Relaxed structures: Pm-3m ThTe(111) on P63/mmc MoS2(0001)

1 cell of ThTe(111) on 3 of MoS2(0001), with [1-10] along [1-100]; the film is strained by +0.9% and +0.9% in the plane and −0.5% along its normal. The learned potential PET-MAD placed the film on the substrate, for up to three pairs of terminations. DFT then relaxed up to 6 Å on each side of the interface, with the rest of the substrate held and the rest of the film rigid, and the same atoms of each slab alone.

The interface (12 Mo, 24 S, 6 Te and 6 Th atoms), relaxed in r2SCAN+rVV10:
48
Lattice="0 5.4989 0 -4.7622 -2.7494 0 0 0 50.4" pbc="T T F"
S -3.176 -1.832 7.342
S -1.589 0.918 7.342
S -0.001 3.667 7.342
Mo -1.59 -0.916 8.898
Mo -3.177 1.833 8.898
Mo -0.002 1.833 8.898
S -3.177 -1.831 10.454
S -1.589 0.918 10.454
S -0.002 3.668 10.454
S -1.587 -0.916 13.503
S -3.175 1.833 13.503
S 0 1.833 13.503
Mo -3.175 -1.833 15.059
Mo -1.587 0.916 15.059
Mo 0 3.666 15.059
S -1.587 -0.916 16.615
S -3.175 1.833 16.615
S 0 1.833 16.615
S -3.175 -1.833 19.704
S -1.587 0.916 19.704
S 0 3.666 19.704
Mo -1.587 -0.916 21.26
Mo -3.175 1.833 21.26
Mo 0 1.833 21.26
S -3.175 -1.833 22.816
S -1.587 0.916 22.816
S 0 3.666 22.816
S -3.17 1.823 25.835
S -0.012 1.845 25.838
S -1.569 4.592 25.836
Mo -3.17 -1.828 27.358
Mo -4.754 0.924 27.402
Mo -1.587 0.918 27.403
S -4.725 -0.945 28.99
S -1.628 -0.929 28.993
S -3.16 1.889 28.996
Th -4.758 0.922 31.134
Te -1.588 0.916 32.182
Th -3.173 3.665 33.303
Te -4.759 0.92 34.397
Th -1.586 0.919 35.461
Te -3.173 3.664 36.596
Th -4.761 0.915 37.703
Te -1.586 0.917 38.81
Th -3.178 -1.834 39.913
Te -0.001 3.665 40.934
Th -1.592 0.913 42.037
Te -3.177 -1.833 43.158

The strained slab of Pm-3m ThTe(111) alone (6 Te and 6 Th atoms), relaxed in r2SCAN+rVV10:
12
Lattice="0 5.4989 0 -4.7622 -2.7494 0 0 0 25.6" pbc="T T F"
Th -4.754 0.937 6.839
Te -1.588 0.923 7.546
Th -3.174 -1.825 8.775
Te -4.756 0.933 9.936
Th -1.583 0.93 10.942
Te -3.171 -1.819 12.093
Th -4.758 0.931 13.2
Te -1.583 0.933 14.307
Th -3.175 -1.818 15.41
Te -4.76 0.931 16.43
Th -1.589 0.929 17.533
Te -3.174 -1.817 18.655

The interface (12 Mo, 24 S, 6 Te and 6 Th atoms), relaxed in r2SCAN+rVV10:
48
Lattice="0 5.4989 0 -4.7622 -2.7494 0 0 0 50.4" pbc="T T F"
S -3.176 -1.832 7.123
S -1.589 0.918 7.123
S -0.001 3.667 7.123
Mo -1.59 -0.916 8.678
Mo -3.177 1.833 8.678
Mo -0.002 1.833 8.678
S -3.177 -1.831 10.234
S -1.589 0.918 10.234
S -0.002 3.668 10.234
S -1.587 -0.916 13.284
S -3.175 1.833 13.284
S 0 1.833 13.284
Mo -3.175 -1.833 14.839
Mo -1.587 0.916 14.839
Mo 0 3.666 14.839
S -1.587 -0.916 16.395
S -3.175 1.833 16.395
S 0 1.833 16.395
S -3.175 -1.833 19.485
S -1.587 0.916 19.485
S 0 3.666 19.485
Mo -1.587 -0.916 21.041
Mo -3.175 1.833 21.041
Mo 0 1.833 21.041
S -3.175 -1.833 22.596
S -1.587 0.916 22.596
S 0 3.666 22.596
S -4.753 -0.913 25.617
S -3.164 1.84 25.616
S -1.574 4.588 25.616
Mo -3.164 -1.825 27.169
Mo -4.749 0.919 27.17
Mo -1.577 0.921 27.173
S -4.757 -0.919 28.732
S -3.167 1.852 28.723
S -1.565 4.582 28.722
Te -2.974 0.12 31.813
Th -4.557 -2.622 32.793
Te -1.383 2.871 33.955
Th -2.972 0.12 34.989
Te -4.557 -2.627 36.072
Th -1.38 2.874 37.205
Te -2.967 0.125 38.312
Th -4.56 -2.624 39.457
Te -1.383 2.878 40.417
Th -2.973 0.131 41.568
Te -4.559 -2.623 42.892
Th -1.385 2.872 43.457

The strained slab of Pm-3m ThTe(111) alone (6 Te and 6 Th atoms), relaxed in r2SCAN+rVV10:
12
Lattice="0 5.4989 0 -4.7622 -2.7494 0 0 0 25.6" pbc="T T F"
Te -2.95 0.141 6.937
Th -4.531 -2.602 8.025
Te -1.364 2.887 9.158
Th -2.95 0.128 10.167
Te -4.536 -2.612 11.284
Th -1.359 2.891 12.397
Te -2.947 0.142 13.504
Th -4.54 -2.607 14.65
Te -1.362 2.895 15.609
Th -2.952 0.147 16.76
Te -4.539 -2.607 18.084
Th -1.365 2.889 18.65
